Relaxed structures from a DFT study of the reaction NH3(g) + C2H5* → NH2* + C2H6(g) (exchange with a surface group; the molecule's H atom bonds to the surface group's C atom, and the rest of the molecule stays on the surface) at a surface Ga atom on otherwise H-covered GaN(0001)

They can include metastable forms and reference structures, such as a clean host or a free molecule. Learned potentials proposed many of the starting structures, and made any amorphous part.

A slab (B3C2F9Ga48H25N49), relaxed in r2SCAN+rVV10 with the first 45 atoms held:
136
Lattice="11.0051 0 0 -5.5026 9.5307 0 0 0 27.5" pbc="T T F"
F 3.091 1.156 6
F 8.459 2.099 6
F -0.544 3.099 6
F -2.412 4.332 6
F 2.956 5.276 6
F 4.958 6.276 6
F 3.091 7.509 6
F -2.546 8.453 6
F -0.544 9.453 6
B 3.668 0 6.457
B -1.834 3.177 6.457
B 3.668 6.354 6.457
H 9.171 0 6.987
H 0.917 1.588 6.987
H 6.42 1.588 6.987
H 3.668 3.177 6.987
H 0.917 4.765 6.987
H 6.42 4.765 6.987
H -1.834 6.354 6.987
H -4.585 7.942 6.987
H 0.917 7.942 6.987
N 3.668 0 7.997
N 9.171 0 7.997
N 0.917 1.588 7.997
N 6.42 1.588 7.997
N -1.834 3.177 7.997
N 3.668 3.177 7.997
N 0.917 4.765 7.997
N 6.42 4.765 7.997
N -1.834 6.354 7.997
N 3.668 6.354 7.997
N -4.585 7.942 7.997
N 0.917 7.942 7.997
Ga 1.834 0 8.635
Ga 7.337 0 8.635
Ga -0.917 1.588 8.635
Ga 4.586 1.588 8.635
Ga 1.834 3.177 8.635
Ga 7.337 3.177 8.635
Ga -0.917 4.765 8.635
Ga 4.585 4.765 8.635
Ga -3.668 6.354 8.635
Ga 1.834 6.354 8.635
Ga -0.917 7.942 8.635
Ga 4.585 7.942 8.635
N 1.829 0 10.58
N -0.914 1.585 10.581
N 4.586 1.593 10.581
N 1.835 3.178 10.567
N 7.331 3.18 10.581
N -0.913 4.771 10.581
N 4.587 4.76 10.576
N -3.669 6.354 10.568
N 1.83 6.353 10.577
N -0.915 7.939 10.58
N 4.589 7.944 10.576
N 1.834 9.529 10.565
Ga 3.667 -0.001 11.224
Ga 0.92 1.59 11.225
Ga 6.421 1.587 11.22
Ga -1.834 3.179 11.219
Ga 3.669 3.18 11.231
Ga 0.921 4.766 11.229
Ga 6.414 4.769 11.23
Ga -1.836 6.355 11.226
Ga 3.669 6.351 11.222
Ga 0.918 7.94 11.228
Ga 6.418 7.942 11.23
Ga 3.669 9.525 11.222
N 0.921 1.594 13.164
N 6.426 1.584 13.155
N -1.833 3.181 13.185
N 3.664 3.179 13.168
N 0.927 4.763 13.166
N 6.41 4.777 13.167
N 3.67 6.348 13.171
N -1.84 6.356 13.165
N 0.92 7.942 13.164
N 6.42 7.939 13.167
N -1.836 9.53 13.189
N 3.664 9.52 13.156
Ga 1.807 0 13.809
Ga 4.601 1.61 13.797
Ga 10.096 1.559 13.784
Ga 7.305 3.185 13.786
Ga -0.896 4.794 13.798
Ga 4.581 4.756 13.841
Ga 1.833 6.355 13.822
Ga 7.334 6.356 13.847
Ga -0.903 7.923 13.808
Ga 4.587 7.941 13.82
Ga 1.836 9.527 13.834
Ga 1.837 3.178 13.852
N 4.619 1.597 15.748
N 10.083 1.566 15.742
N 7.315 3.19 15.746
N 1.838 9.527 15.748
N 1.811 0.011 15.78
N 1.835 3.174 15.77
N 4.581 4.741 15.787
N -0.903 4.79 15.767
N -3.668 6.358 15.763
N 1.824 6.357 15.755
N -0.91 7.925 15.776
N 4.593 7.947 15.753
Ga -1.835 3.181 16.018
Ga 3.672 0.01 16.079
Ga 3.667 6.351 16.289
Ga 0.902 1.621 16.498
Ga 6.455 1.572 16.482
Ga 3.66 3.15 16.523
Ga 0.938 4.761 16.489
Ga 6.421 4.787 16.492
Ga -1.862 6.355 16.518
Ga 6.418 7.927 16.486
Ga 0.935 7.954 16.48
Ga 3.652 9.517 16.481
H 0.775 1.622 18.045
H 6.524 1.629 18.032
H 0.947 4.81 18.05
H 0.966 7.939 18.047
H 3.671 9.493 18.04
H 6.42 4.788 18.053
H -1.838 6.36 18.071
H 6.378 7.926 18.052
N 3.663 6.405 18.336
H 2.776 0.844 18.475
H 4.569 0.862 18.547
C 3.661 2.852 18.496
H 3.683 5.473 18.744
H 2.824 6.883 18.664
H 4.478 6.92 18.666
C 3.654 1.367 18.875
H 2.773 3.332 18.923
H 4.546 3.324 18.936
H 3.606 1.214 19.957

A slab (B3C2F9Ga48H25N49), relaxed in r2SCAN+rVV10 with the first 45 atoms held:
136
Lattice="11.0051 0 0 -5.5026 9.5307 0 0 0 27.5" pbc="T T F"
F 3.091 1.156 6
F 8.459 2.099 6
F -0.544 3.099 6
F -2.412 4.332 6
F 2.956 5.276 6
F 4.958 6.276 6
F 3.091 7.509 6
F -2.546 8.453 6
F -0.544 9.453 6
B 3.668 0 6.457
B -1.834 3.177 6.457
B 3.668 6.354 6.457
H 9.171 0 6.987
H 0.917 1.588 6.987
H 6.42 1.588 6.987
H 3.668 3.177 6.987
H 0.917 4.765 6.987
H 6.42 4.765 6.987
H -1.834 6.354 6.987
H -4.585 7.942 6.987
H 0.917 7.942 6.987
N 3.668 0 7.997
N 9.171 0 7.997
N 0.917 1.588 7.997
N 6.42 1.588 7.997
N -1.834 3.177 7.997
N 3.668 3.177 7.997
N 0.917 4.765 7.997
N 6.42 4.765 7.997
N -1.834 6.354 7.997
N 3.668 6.354 7.997
N -4.585 7.942 7.997
N 0.917 7.942 7.997
Ga 1.834 0 8.635
Ga 7.337 0 8.635
Ga -0.917 1.588 8.635
Ga 4.586 1.588 8.635
Ga 1.834 3.177 8.635
Ga 7.337 3.177 8.635
Ga -0.917 4.765 8.635
Ga 4.585 4.765 8.635
Ga -3.668 6.354 8.635
Ga 1.834 6.354 8.635
Ga -0.917 7.942 8.635
Ga 4.585 7.942 8.635
N 1.83 0.001 10.581
N 7.336 -0.001 10.565
N -0.914 1.585 10.581
N 4.586 1.594 10.582
N 1.836 3.178 10.567
N 7.331 3.179 10.581
N -0.913 4.769 10.581
N 4.587 4.759 10.576
N 1.83 6.352 10.577
N 7.335 6.352 10.567
N -0.915 7.939 10.58
N 4.588 7.945 10.575
Ga 3.669 0.001 11.224
Ga 0.92 1.592 11.226
Ga 6.42 1.587 11.223
Ga -1.835 3.178 11.221
Ga 3.668 3.181 11.233
Ga 0.921 4.765 11.23
Ga 6.413 4.767 11.231
Ga -1.836 6.354 11.222
Ga 3.669 6.351 11.222
Ga 0.92 7.94 11.226
Ga 6.418 7.941 11.225
Ga 3.669 9.528 11.222
N 3.671 0.001 13.192
N 0.922 1.597 13.165
N 6.423 1.584 13.16
N -1.835 3.178 13.188
N 3.662 3.183 13.171
N 0.927 4.761 13.168
N 6.41 4.773 13.169
N 3.671 6.348 13.17
N -1.841 6.355 13.159
N 0.924 7.942 13.16
N 6.419 7.936 13.159
N 3.664 9.525 13.157
Ga 4.6 1.62 13.807
Ga 10.099 1.56 13.791
Ga 7.304 3.182 13.796
Ga -0.899 4.792 13.795
Ga 4.581 4.758 13.846
Ga 1.835 6.354 13.821
Ga 7.334 6.354 13.842
Ga -0.898 7.917 13.797
Ga 4.588 7.944 13.814
Ga -3.698 9.528 13.795
Ga 1.836 9.528 13.837
Ga 1.838 3.179 13.862
N 4.595 7.955 15.743
N 1.836 9.528 15.75
N 1.815 0.002 15.76
N 4.603 1.612 15.767
N 10.094 1.569 15.755
N 1.828 3.177 15.785
N 7.311 3.18 15.76
N 4.58 4.745 15.792
N -0.912 4.79 15.758
N -3.669 6.356 15.756
N 1.827 6.357 15.754
N -0.905 7.92 15.764
Ga 3.674 0.004 16.028
Ga -1.836 3.18 16.024
Ga 3.671 6.361 16.285
Ga 0.92 1.604 16.504
Ga 6.442 1.562 16.5
Ga 0.926 4.768 16.487
Ga 6.421 4.787 16.491
Ga -1.865 6.356 16.51
Ga 6.419 7.926 16.475
Ga 0.937 7.952 16.482
Ga 3.653 9.52 16.478
Ga 3.637 3.175 16.563
H 0.894 4.837 18.041
H 0.958 7.928 18.046
H 6.381 7.933 18.039
H 3.677 9.493 18.038
H 0.863 1.527 18.052
H 6.482 1.572 18.051
H 6.434 4.803 18.052
H -1.842 6.358 18.062
N 3.729 6.472 18.324
C 3.796 2.88 18.537
H 3.874 1.786 18.602
H 4.402 7.189 18.597
H 4.018 5.591 18.742
H 2.817 6.729 18.697
H 4.8 3.225 18.808
H 1.79 2.932 19.39
C 2.782 3.336 19.586
H 2.657 4.419 19.642
H 3.087 3 20.581

A slab (B3F9Ga48H19N49), relaxed in r2SCAN+rVV10 with the first 45 atoms held:
128
Lattice="11.0051 0 0 -5.5026 9.5307 0 0 0 27.5" pbc="T T F"
F 3.091 1.156 6
F 8.459 2.099 6
F -0.544 3.099 6
F -2.412 4.332 6
F 2.956 5.276 6
F 4.958 6.276 6
F 3.091 7.509 6
F -2.546 8.453 6
F -0.544 9.453 6
B 3.668 0 6.457
B -1.834 3.177 6.457
B 3.668 6.354 6.457
H 9.171 0 6.987
H 0.917 1.588 6.987
H 6.42 1.588 6.987
H 3.668 3.177 6.987
H 0.917 4.765 6.987
H 6.42 4.765 6.987
H -1.834 6.354 6.987
H -4.585 7.942 6.987
H 0.917 7.942 6.987
N 3.668 0 7.997
N 9.171 0 7.997
N 0.917 1.588 7.997
N 6.42 1.588 7.997
N -1.834 3.177 7.997
N 3.668 3.177 7.997
N 0.917 4.765 7.997
N 6.42 4.765 7.997
N -1.834 6.354 7.997
N 3.668 6.354 7.997
N -4.585 7.942 7.997
N 0.917 7.942 7.997
Ga 1.834 0 8.635
Ga 7.337 0 8.635
Ga -0.917 1.588 8.635
Ga 4.586 1.588 8.635
Ga 1.834 3.177 8.635
Ga 7.337 3.177 8.635
Ga -0.917 4.765 8.635
Ga 4.585 4.765 8.635
Ga -3.668 6.354 8.635
Ga 1.834 6.354 8.635
Ga -0.917 7.942 8.635
Ga 4.585 7.942 8.635
N 7.34 -0.001 10.574
N 4.587 1.589 10.58
N 10.09 1.576 10.584
N 1.83 3.177 10.565
N 7.336 3.165 10.576
N -0.918 4.769 10.581
N 4.589 4.761 10.576
N -3.667 6.366 10.561
N 1.823 6.356 10.572
N -0.912 7.946 10.584
N 4.587 7.951 10.573
N -3.671 9.528 10.588
Ga 3.668 0.003 11.238
Ga 0.917 1.587 11.228
Ga 6.416 1.582 11.234
Ga -1.831 3.17 11.22
Ga 3.665 3.173 11.216
Ga 0.919 4.769 11.225
Ga 6.435 4.767 11.196
Ga -1.834 6.361 11.22
Ga 3.663 6.364 11.206
Ga 0.92 7.942 11.238
Ga 6.408 7.943 11.24
Ga 3.669 9.522 11.248
N 6.461 4.775 13.114
N 3.658 6.363 13.144
N 3.668 0.012 13.217
N 0.921 1.592 13.168
N 6.407 1.579 13.18
N 3.655 3.179 13.15
N 9.177 3.163 13.184
N 0.92 4.768 13.16
N -1.835 6.369 13.154
N 0.927 7.944 13.176
N 6.396 7.937 13.181
N 3.665 9.509 13.194
Ga 4.619 4.778 13.705
Ga 10.104 1.548 13.813
Ga 4.586 1.635 13.833
Ga 1.825 3.185 13.835
Ga 7.313 3.177 13.784
Ga -0.911 4.792 13.779
Ga -3.663 6.362 13.833
Ga 1.835 6.351 13.837
Ga -0.894 7.925 13.815
Ga -3.707 9.523 13.815
Ga 4.568 7.915 13.886
Ga 1.832 9.528 13.872
N 4.694 4.763 15.579
N 7.33 3.158 15.743
N -0.941 4.789 15.729
N -3.653 6.371 15.743
N 7.325 0.008 15.788
N -0.892 1.548 15.782
N 1.818 3.198 15.766
N 1.814 6.334 15.773
N -0.902 7.945 15.778
N -3.706 9.524 15.775
N 4.555 1.669 15.863
N 4.548 7.875 15.852
Ga -1.824 3.159 16.023
Ga 3.654 0.014 16.064
Ga 3.641 3.362 16.363
Ga 6.457 4.784 16.417
Ga 3.653 6.197 16.357
Ga 0.94 1.606 16.523
Ga 6.44 1.582 16.539
Ga 0.866 4.769 16.486
Ga -1.863 6.366 16.508
Ga 0.943 7.945 16.521
Ga 6.407 7.902 16.529
Ga 3.643 9.494 16.545
N 3.529 4.772 17.881
H 0.729 4.732 18.035
H 6.386 4.748 17.976
H 9.164 0.03 18.095
H 0.989 1.617 18.075
H 6.427 1.649 18.09
H -1.827 6.34 18.056
H -4.543 7.921 18.08
H 0.932 7.916 18.074
H 4.39 4.772 18.426
H 2.749 4.776 18.533
